Relaxed crystal structures

InSb3S6 (Cmc21), relaxed in HSE06+D3:
{"group": "Cmc2_1", "cell": {"a": 11.026, "b": 13.512, "c": 6.534}, "sites": [["In", "4a", 0, 0.2147, 0], ["Sb", "4a", 0, 0.3894, 0.459], ["Sb", "8b", 0.1849, 0.1132, 0.3937], ["S", "4a", 0, 0.0482, 0.1645], ["S", "4a", 0, 0.2236, 0.6336], ["S", "8b", 0.1594, 0.4665, 0.6817], ["S", "8b", 0.1772, 0.2726, 0.196]]}

Y3AlS6 (Cmc21), relaxed in HSE06+D3:
{"group": "Cmc2_1", "cell": {"a": 10.533, "b": 13.028, "c": 6.348}, "sites": [["Al", "4a", 0, 0.201, 0], ["Y", "4a", 0, 0.4011, 0.3717], ["Y", "8b", 0.1838, 0.0997, 0.462], ["S", "4a", 0, 0.0409, 0.14], ["S", "4a", 0, 0.2189, 0.6515], ["S", "8b", 0.1626, 0.4688, 0.6659], ["S", "8b", 0.1655, 0.266, 0.1741]]}

BeSiS3 (Cmc21), relaxed in HSE06+D3:
{"group": "Cmc2_1", "cell": {"a": 10.308, "b": 5.929, "c": 11.296}, "sites": [["Si", "4a", 0, -0.0064, 0.0625], ["Si", "4a", 0, 0.6645, 0.2814], ["Be", "8b", 0.3266, 0.0195, 0.0657], ["S", "4a", 0, 0.3399, -0.0118], ["S", "4a", 0, 0.0197, 0.2463], ["S", "8b", 0.3318, 0.3431, -0.0109], ["S", "8b", 0.3305, -0.0006, 0.2424]]}

B2S3 (Cmc21), relaxed in HSE06+D3:
{"group": "Cmc2_1", "cell": {"a": 9.39, "b": 5.421, "c": 11.412}, "sites": [["B", "4a", 0, 0.002, 0.066], ["B", "4a", 0, 0.67, 0.233], ["B", "8b", 0.332, 0.0045, 0.0662], ["S", "4a", 0, 0.3342, -0.0054], ["S", "4a", 0, 0.0037, 0.2265], ["S", "8b", 0.3321, 0.3379, -0.0061], ["S", "8b", 0.3332, 0.0025, 0.2266]]}

AlBS3 (Cmc21), relaxed in HSE06+D3:
{"group": "Cmc2_1", "cell": {"a": 9.754, "b": 5.628, "c": 12.128}, "sites": [["B", "4a", 0, 0.3258, 0.373], ["B", "4a", 0, 0.3274, 0.1549], ["Al", "8b", 0.3329, 0.3277, 0.2645], ["S", "4a", 0, 0.6496, 0.3833], ["S", "4a", 0, 0.0038, 0.1455], ["S", "8b", 0.1617, 0.1653, 0.3842], ["S", "8b", 0.1618, 0.4893, 0.1451]]}

Lu3BS6 (Cmc21), relaxed in r2SCAN+D3:
{"group": "Cmc2_1", "cell": {"a": 10.336, "b": 12.697, "c": 6.102}, "sites": [["B", "4a", 0, 0.1975, 0], ["Lu", "4a", 0, 0.4013, 0.3512], ["Lu", "8b", 0.1823, 0.1009, 0.4538], ["S", "4a", 0, 0.0534, 0.1181], ["S", "4a", 0, 0.2095, 0.6833], ["S", "8b", 0.163, 0.4657, 0.6522], ["S", "8b", 0.151, 0.2595, 0.141]]}

AlSiS3 (Cmc21), relaxed in HSE06+D3:
{"group": "Cmc2_1", "cell": {"a": 10.195, "b": 5.869, "c": 12.228}, "sites": [["Si", "4a", 0, 0.3226, 0.338], ["Si", "4a", 0, 0.3251, 0.158], ["Al", "8b", 0.333, 0.325, 0.2498], ["S", "4a", 0, 0.6766, 0.3754], ["S", "4a", 0, -0.031, 0.1252], ["S", "8b", 0.1771, 0.1466, 0.3735], ["S", "8b", 0.177, 0.5038, 0.1248]]}

SiBS3 (Cmc21), relaxed in HSE06+D3:
{"group": "Cmc2_1", "cell": {"a": 9.513, "b": 5.482, "c": 11.825}, "sites": [["B", "4a", 0, 0.3311, 0.3233], ["B", "4a", 0, 0.3318, 0.182], ["Si", "8b", 0.3333, 0.3317, 0.2526], ["S", "4a", 0, 0.664, 0.3703], ["S", "4a", 0, -0.0011, 0.1349], ["S", "8b", 0.1664, 0.165, 0.37], ["S", "8b", 0.1661, 0.4984, 0.135]]}

BeAl2SiS6 (Cmc21), relaxed in HSE06+D3:
{"group": "Cmc2_1", "cell": {"a": 10.487, "b": 6.024, "c": 10.95}, "sites": [["Be", "4a", 0, -0.0473, 0.31], ["Si", "4a", 0, 0.3411, 0.4597], ["Al", "8b", 0.3155, 0.6685, 0.1375], ["S", "4a", 0, 0.0078, 0.0024], ["S", "4a", 0, 0.3096, 0.2616], ["S", "8b", 0.169, 0.4833, 0.0027], ["S", "8b", 0.1739, 0.8614, 0.2512]]}

AlSiS3 (Cmc21), relaxed in optB88-vdW:
{"group": "Cmc2_1", "cell": {"a": 10.378, "b": 5.981, "c": 12.64}, "sites": [["Si", "4a", 0, 0.322, 0.3365], ["Si", "4a", 0, 0.3243, 0.1606], ["Al", "8b", 0.333, 0.3241, 0.2497], ["S", "4a", 0, 0.6752, 0.3728], ["S", "4a", 0, -0.0305, 0.1274], ["S", "8b", 0.1767, 0.1463, 0.3715], ["S", "8b", 0.1765, 0.5021, 0.127]]}

AlSiS3 (R-3), relaxed in HSE06+D3:
{"group": "R-3", "cell": {"a": 5.876, "c": 18.354}, "sites": [["Al", "6c", 0, 0, 0.3338], ["Si", "6c", 0, 0, 0.0599], ["S", "18f", 0.3553, 0.0015, 0.083]]}

AlSiS3 (P-1), relaxed in HSE06+D3:
{"group": "P-1", "cell": {"a": 6.129, "b": 6.153, "c": 6.976, "alpha": 95.17, "beta": 103.43, "gamma": 121.03}, "sites": [["Al", "2i", 0.4358, 0.7552, 0.3376], ["Si", "2i", 0.0284, 0.054, 0.1721], ["S", "2i", 0.4229, 0.1171, 0.3082], ["S", "2i", 0.0285, 0.3909, 0.2492], ["S", "2i", 0.7334, 0.7218, 0.2371]]}
